Relaxed structures from a DFT study of AlHF adsorbed on Ir(111)

They can include metastable forms and reference structures, such as a clean host or a free molecule. Learned potentials proposed many of the starting structures, and made any amorphous part.

A slab (AlFHIr96), relaxed in rev-vdW-DF2 with the first 64 atoms held:
99
Lattice="10.9144 0 0 -5.4572 9.4522 0 0 0 27.5" pbc="T T F"
Ir 1.364 0.788 6
Ir 4.093 0.788 6
Ir 6.822 0.788 6
Ir 9.55 0.788 6
Ir 0 3.151 6
Ir 2.729 3.151 6
Ir 5.457 3.151 6
Ir 8.186 3.151 6
Ir -1.364 5.514 6
Ir 1.364 5.514 6
Ir 4.093 5.514 6
Ir 6.822 5.514 6
Ir -2.729 7.877 6
Ir 0 7.877 6
Ir 2.729 7.877 6
Ir 5.457 7.877 6
Ir 0 0 8.228
Ir 2.729 0 8.228
Ir 5.457 0 8.228
Ir 8.186 0 8.228
Ir -1.364 2.363 8.228
Ir 1.364 2.363 8.228
Ir 4.093 2.363 8.228
Ir 6.822 2.363 8.228
Ir -2.729 4.726 8.228
Ir 0 4.726 8.228
Ir 2.729 4.726 8.228
Ir 5.457 4.726 8.228
Ir -4.093 7.089 8.228
Ir -1.364 7.089 8.228
Ir 1.364 7.089 8.228
Ir 4.093 7.089 8.228
Ir 0 1.575 10.456
Ir 2.729 1.575 10.456
Ir 5.457 1.575 10.456
Ir 8.186 1.575 10.456
Ir -1.364 3.938 10.456
Ir 1.364 3.938 10.456
Ir 4.093 3.938 10.456
Ir 6.822 3.938 10.456
Ir -2.729 6.301 10.456
Ir 0 6.301 10.456
Ir 2.729 6.301 10.456
Ir 5.457 6.301 10.456
Ir -4.093 8.665 10.456
Ir -1.364 8.665 10.456
Ir 1.364 8.665 10.456
Ir 4.093 8.665 10.456
Ir 1.364 0.788 12.684
Ir 4.093 0.788 12.684
Ir 6.822 0.788 12.684
Ir 9.55 0.788 12.684
Ir 0 3.151 12.684
Ir 2.729 3.151 12.684
Ir 5.457 3.151 12.684
Ir 8.186 3.151 12.684
Ir -1.364 5.514 12.684
Ir 1.364 5.514 12.684
Ir 4.093 5.514 12.684
Ir 6.822 5.514 12.684
Ir -2.729 7.877 12.684
Ir 0 7.877 12.684
Ir 2.729 7.877 12.684
Ir 5.457 7.877 12.684
Ir 0.009 0.008 14.918
Ir 2.729 0 14.893
Ir -1.349 2.359 14.919
Ir 1.378 2.366 14.928
Ir 4.094 2.362 14.891
Ir 6.821 2.36 14.902
Ir -2.724 4.724 14.903
Ir 0.001 4.72 14.894
Ir 2.735 4.716 14.894
Ir 5.454 4.719 14.905
Ir -4.088 7.09 14.901
Ir -1.359 7.089 14.908
Ir 1.366 7.082 14.9
Ir 4.094 7.082 14.901
Ir 0 9.449 14.899
Ir 2.733 9.449 14.898
Ir 2.773 1.545 17.131
Ir -0.02 1.552 17.112
Ir 5.467 1.566 17.084
Ir 8.183 1.564 17.08
Ir -1.365 3.945 17.08
Ir 4.113 3.935 17.084
Ir 6.832 3.93 17.083
Ir 1.369 3.968 17.129
Ir -2.719 6.295 17.084
Ir 0.013 6.294 17.083
Ir 2.737 6.296 17.083
Ir 5.469 6.293 17.082
Ir -4.076 8.641 17.079
Ir 4.096 8.645 17.08
Ir -1.353 8.658 17.085
Ir 1.376 8.656 17.079
Al 1.734 2.556 19.226
F 0.247 1.704 19.504
H 2.48 2.986 20.556

A slab (AlFHIr96), relaxed in rev-vdW-DF2 with the first 64 atoms held:
99
Lattice="10.9144 0 0 -5.4572 9.4522 0 0 0 27.5" pbc="T T F"
Ir 1.364 0.788 6
Ir 4.093 0.788 6
Ir 6.822 0.788 6
Ir 9.55 0.788 6
Ir 0 3.151 6
Ir 2.729 3.151 6
Ir 5.457 3.151 6
Ir 8.186 3.151 6
Ir -1.364 5.514 6
Ir 1.364 5.514 6
Ir 4.093 5.514 6
Ir 6.822 5.514 6
Ir -2.729 7.877 6
Ir 0 7.877 6
Ir 2.729 7.877 6
Ir 5.457 7.877 6
Ir 0 0 8.228
Ir 2.729 0 8.228
Ir 5.457 0 8.228
Ir 8.186 0 8.228
Ir -1.364 2.363 8.228
Ir 1.364 2.363 8.228
Ir 4.093 2.363 8.228
Ir 6.822 2.363 8.228
Ir -2.729 4.726 8.228
Ir 0 4.726 8.228
Ir 2.729 4.726 8.228
Ir 5.457 4.726 8.228
Ir -4.093 7.089 8.228
Ir -1.364 7.089 8.228
Ir 1.364 7.089 8.228
Ir 4.093 7.089 8.228
Ir 0 1.575 10.456
Ir 2.729 1.575 10.456
Ir 5.457 1.575 10.456
Ir 8.186 1.575 10.456
Ir -1.364 3.938 10.456
Ir 1.364 3.938 10.456
Ir 4.093 3.938 10.456
Ir 6.822 3.938 10.456
Ir -2.729 6.301 10.456
Ir 0 6.301 10.456
Ir 2.729 6.301 10.456
Ir 5.457 6.301 10.456
Ir -4.093 8.665 10.456
Ir -1.364 8.665 10.456
Ir 1.364 8.665 10.456
Ir 4.093 8.665 10.456
Ir 1.364 0.788 12.684
Ir 4.093 0.788 12.684
Ir 6.822 0.788 12.684
Ir 9.55 0.788 12.684
Ir 0 3.151 12.684
Ir 2.729 3.151 12.684
Ir 5.457 3.151 12.684
Ir 8.186 3.151 12.684
Ir -1.364 5.514 12.684
Ir 1.364 5.514 12.684
Ir 4.093 5.514 12.684
Ir 6.822 5.514 12.684
Ir -2.729 7.877 12.684
Ir 0 7.877 12.684
Ir 2.729 7.877 12.684
Ir 5.457 7.877 12.684
Ir 0.006 0.001 14.906
Ir 8.194 0.006 14.903
Ir -1.363 2.377 14.917
Ir 1.365 2.362 14.896
Ir 4.102 2.361 14.895
Ir 6.842 2.367 14.9
Ir -2.723 4.723 14.931
Ir -0.012 4.718 14.917
Ir 2.731 4.72 14.906
Ir 5.471 4.728 14.897
Ir -1.357 7.07 14.9
Ir 1.363 7.08 14.903
Ir 4.103 7.084 14.907
Ir 6.827 7.077 14.897
Ir -2.722 9.446 14.895
Ir 0.005 9.449 14.904
Ir 0.028 1.54 17.079
Ir 8.193 1.543 17.08
Ir 2.748 1.564 17.077
Ir 5.467 1.562 17.081
Ir 1.409 3.931 17.079
Ir 4.107 3.924 17.078
Ir 6.775 3.9 17.127
Ir 0.032 6.312 17.08
Ir 2.743 6.295 17.083
Ir 5.456 6.302 17.083
Ir -2.718 6.361 17.127
Ir -4.074 8.659 17.078
Ir -1.348 8.662 17.081
Ir 1.379 8.656 17.083
Ir 4.106 8.656 17.083
Ir -1.289 3.895 17.231
H -0.978 3.716 18.811
Al 8.109 4.77 19.025
F 8.091 4.781 20.677

A slab (AlFHIr96), relaxed in rev-vdW-DF2 with the first 64 atoms held:
99
Lattice="10.9144 0 0 -5.4572 9.4522 0 0 0 27.5" pbc="T T F"
Ir 1.364 0.788 6
Ir 4.093 0.788 6
Ir 6.822 0.788 6
Ir 9.55 0.788 6
Ir 0 3.151 6
Ir 2.729 3.151 6
Ir 5.457 3.151 6
Ir 8.186 3.151 6
Ir -1.364 5.514 6
Ir 1.364 5.514 6
Ir 4.093 5.514 6
Ir 6.822 5.514 6
Ir -2.729 7.877 6
Ir 0 7.877 6
Ir 2.729 7.877 6
Ir 5.457 7.877 6
Ir 0 0 8.228
Ir 2.729 0 8.228
Ir 5.457 0 8.228
Ir 8.186 0 8.228
Ir -1.364 2.363 8.228
Ir 1.364 2.363 8.228
Ir 4.093 2.363 8.228
Ir 6.822 2.363 8.228
Ir -2.729 4.726 8.228
Ir 0 4.726 8.228
Ir 2.729 4.726 8.228
Ir 5.457 4.726 8.228
Ir -4.093 7.089 8.228
Ir -1.364 7.089 8.228
Ir 1.364 7.089 8.228
Ir 4.093 7.089 8.228
Ir 0 1.575 10.456
Ir 2.729 1.575 10.456
Ir 5.457 1.575 10.456
Ir 8.186 1.575 10.456
Ir -1.364 3.938 10.456
Ir 1.364 3.938 10.456
Ir 4.093 3.938 10.456
Ir 6.822 3.938 10.456
Ir -2.729 6.301 10.456
Ir 0 6.301 10.456
Ir 2.729 6.301 10.456
Ir 5.457 6.301 10.456
Ir -4.093 8.665 10.456
Ir -1.364 8.665 10.456
Ir 1.364 8.665 10.456
Ir 4.093 8.665 10.456
Ir 1.364 0.788 12.684
Ir 4.093 0.788 12.684
Ir 6.822 0.788 12.684
Ir 9.55 0.788 12.684
Ir 0 3.151 12.684
Ir 2.729 3.151 12.684
Ir 5.457 3.151 12.684
Ir 8.186 3.151 12.684
Ir -1.364 5.514 12.684
Ir 1.364 5.514 12.684
Ir 4.093 5.514 12.684
Ir 6.822 5.514 12.684
Ir -2.729 7.877 12.684
Ir 0 7.877 12.684
Ir 2.729 7.877 12.684
Ir 5.457 7.877 12.684
Ir 1.366 2.348 14.897
Ir 4.096 2.345 14.898
Ir -1.356 2.357 14.907
Ir 6.818 2.356 14.904
Ir -2.726 4.733 14.905
Ir 0.005 4.725 14.904
Ir 2.732 4.719 14.896
Ir 5.461 4.727 14.905
Ir -4.079 7.105 14.921
Ir -1.37 7.094 14.895
Ir 1.366 7.086 14.896
Ir 4.103 7.088 14.894
Ir -5.436 9.447 14.919
Ir -2.725 9.448 14.932
Ir 2.735 9.447 14.907
Ir -0.005 9.45 14.893
Ir -0.01 1.591 17.082
Ir 2.733 1.636 17.123
Ir 5.481 1.574 17.082
Ir 8.192 1.57 17.083
Ir -1.355 3.932 17.082
Ir 1.376 3.938 17.08
Ir 4.103 3.933 17.082
Ir 6.833 3.928 17.081
Ir -2.707 6.267 17.082
Ir 0.015 6.289 17.083
Ir 2.739 6.29 17.076
Ir 5.453 6.271 17.077
Ir -1.288 8.619 17.127
Ir 1.378 8.654 17.081
Ir 4.075 8.653 17.077
Ir -4.14 8.628 17.228
H -4.429 8.456 18.813
Al 2.847 0.048 19.021
F 2.864 0.061 20.672

A slab (AlFHIr96), relaxed in rev-vdW-DF2 with the first 64 atoms held:
99
Lattice="10.9144 0 0 -5.4572 9.4522 0 0 0 27.5" pbc="T T F"
Ir 1.364 0.788 6
Ir 4.093 0.788 6
Ir 6.822 0.788 6
Ir 9.55 0.788 6
Ir 0 3.151 6
Ir 2.729 3.151 6
Ir 5.457 3.151 6
Ir 8.186 3.151 6
Ir -1.364 5.514 6
Ir 1.364 5.514 6
Ir 4.093 5.514 6
Ir 6.822 5.514 6
Ir -2.729 7.877 6
Ir 0 7.877 6
Ir 2.729 7.877 6
Ir 5.457 7.877 6
Ir 0 0 8.228
Ir 2.729 0 8.228
Ir 5.457 0 8.228
Ir 8.186 0 8.228
Ir -1.364 2.363 8.228
Ir 1.364 2.363 8.228
Ir 4.093 2.363 8.228
Ir 6.822 2.363 8.228
Ir -2.729 4.726 8.228
Ir 0 4.726 8.228
Ir 2.729 4.726 8.228
Ir 5.457 4.726 8.228
Ir -4.093 7.089 8.228
Ir -1.364 7.089 8.228
Ir 1.364 7.089 8.228
Ir 4.093 7.089 8.228
Ir 0 1.575 10.456
Ir 2.729 1.575 10.456
Ir 5.457 1.575 10.456
Ir 8.186 1.575 10.456
Ir -1.364 3.938 10.456
Ir 1.364 3.938 10.456
Ir 4.093 3.938 10.456
Ir 6.822 3.938 10.456
Ir -2.729 6.301 10.456
Ir 0 6.301 10.456
Ir 2.729 6.301 10.456
Ir 5.457 6.301 10.456
Ir -4.093 8.665 10.456
Ir -1.364 8.665 10.456
Ir 1.364 8.665 10.456
Ir 4.093 8.665 10.456
Ir 1.364 0.788 12.684
Ir 4.093 0.788 12.684
Ir 6.822 0.788 12.684
Ir 9.55 0.788 12.684
Ir 0 3.151 12.684
Ir 2.729 3.151 12.684
Ir 5.457 3.151 12.684
Ir 8.186 3.151 12.684
Ir -1.364 5.514 12.684
Ir 1.364 5.514 12.684
Ir 4.093 5.514 12.684
Ir 6.822 5.514 12.684
Ir -2.729 7.877 12.684
Ir 0 7.877 12.684
Ir 2.729 7.877 12.684
Ir 5.457 7.877 12.684
Ir -1.359 2.36 14.904
Ir 1.372 2.369 14.903
Ir 4.1 2.364 14.906
Ir 6.828 2.357 14.895
Ir -2.72 4.724 14.895
Ir 0.021 4.73 14.9
Ir 2.73 4.74 14.917
Ir 5.459 4.726 14.896
Ir -4.09 7.083 14.906
Ir -1.35 7.091 14.896
Ir 1.371 7.086 14.931
Ir 4.081 7.081 14.917
Ir -2.719 9.447 14.907
Ir 0.006 9.44 14.897
Ir 2.736 9.433 14.9
Ir 5.456 9.442 14.903
Ir 0.015 1.567 17.083
Ir 2.742 1.567 17.083
Ir 5.477 1.57 17.078
Ir 8.202 1.573 17.081
Ir -1.354 3.925 17.081
Ir 1.372 3.906 17.08
Ir 4.122 3.903 17.079
Ir 6.84 3.928 17.077
Ir -2.714 6.287 17.078
Ir -0.046 6.262 17.127
Ir 5.503 6.295 17.079
Ir -4.079 8.658 17.083
Ir -1.366 8.665 17.083
Ir 1.375 8.724 17.126
Ir 4.125 8.675 17.08
Ir 2.804 6.258 17.232
H 3.119 6.075 18.811
Al 1.287 7.133 19.027
F 1.266 7.143 20.679

A slab (AlFHIr96), relaxed in rev-vdW-DF2 with the first 64 atoms held:
99
Lattice="10.9144 0 0 -5.4572 9.4522 0 0 0 27.5" pbc="T T F"
Ir 1.364 0.788 6
Ir 4.093 0.788 6
Ir 6.822 0.788 6
Ir 9.55 0.788 6
Ir 0 3.151 6
Ir 2.729 3.151 6
Ir 5.457 3.151 6
Ir 8.186 3.151 6
Ir -1.364 5.514 6
Ir 1.364 5.514 6
Ir 4.093 5.514 6
Ir 6.822 5.514 6
Ir -2.729 7.877 6
Ir 0 7.877 6
Ir 2.729 7.877 6
Ir 5.457 7.877 6
Ir 0 0 8.228
Ir 2.729 0 8.228
Ir 5.457 0 8.228
Ir 8.186 0 8.228
Ir -1.364 2.363 8.228
Ir 1.364 2.363 8.228
Ir 4.093 2.363 8.228
Ir 6.822 2.363 8.228
Ir -2.729 4.726 8.228
Ir 0 4.726 8.228
Ir 2.729 4.726 8.228
Ir 5.457 4.726 8.228
Ir -4.093 7.089 8.228
Ir -1.364 7.089 8.228
Ir 1.364 7.089 8.228
Ir 4.093 7.089 8.228
Ir 0 1.575 10.456
Ir 2.729 1.575 10.456
Ir 5.457 1.575 10.456
Ir 8.186 1.575 10.456
Ir -1.364 3.938 10.456
Ir 1.364 3.938 10.456
Ir 4.093 3.938 10.456
Ir 6.822 3.938 10.456
Ir -2.729 6.301 10.456
Ir 0 6.301 10.456
Ir 2.729 6.301 10.456
Ir 5.457 6.301 10.456
Ir -4.093 8.665 10.456
Ir -1.364 8.665 10.456
Ir 1.364 8.665 10.456
Ir 4.093 8.665 10.456
Ir 1.364 0.788 12.684
Ir 4.093 0.788 12.684
Ir 6.822 0.788 12.684
Ir 9.55 0.788 12.684
Ir 0 3.151 12.684
Ir 2.729 3.151 12.684
Ir 5.457 3.151 12.684
Ir 8.186 3.151 12.684
Ir -1.364 5.514 12.684
Ir 1.364 5.514 12.684
Ir 4.093 5.514 12.684
Ir 6.822 5.514 12.684
Ir -2.729 7.877 12.684
Ir 0 7.877 12.684
Ir 2.729 7.877 12.684
Ir 5.457 7.877 12.684
Ir -0.001 0.006 14.894
Ir 2.732 0 14.895
Ir 5.465 0.001 14.896
Ir 8.203 0.007 14.898
Ir -1.359 2.363 14.933
Ir 1.358 2.366 14.894
Ir 4.097 2.36 14.905
Ir 6.836 2.369 14.896
Ir -2.714 4.711 14.919
Ir -0.007 4.707 14.921
Ir 2.724 4.721 14.905
Ir 5.467 4.723 14.907
Ir -4.085 7.087 14.908
Ir -1.359 7.081 14.894
Ir 1.366 7.086 14.905
Ir 4.097 7.096 14.904
Ir 0.078 1.533 17.128
Ir 8.136 1.542 17.123
Ir 2.747 1.57 17.083
Ir 5.464 1.567 17.08
Ir 1.405 3.938 17.082
Ir 4.103 3.934 17.082
Ir 6.803 3.94 17.082
Ir -2.728 6.323 17.077
Ir 0.024 6.321 17.077
Ir 2.743 6.297 17.081
Ir 5.465 6.3 17.083
Ir 4.106 8.646 17.082
Ir -4.077 8.659 17.081
Ir -1.349 8.662 17.075
Ir 1.374 8.66 17.082
Ir -1.356 3.996 17.23
H -1.353 4.34 18.815
Al 9.569 2.233 19.025
F 9.566 2.205 20.677
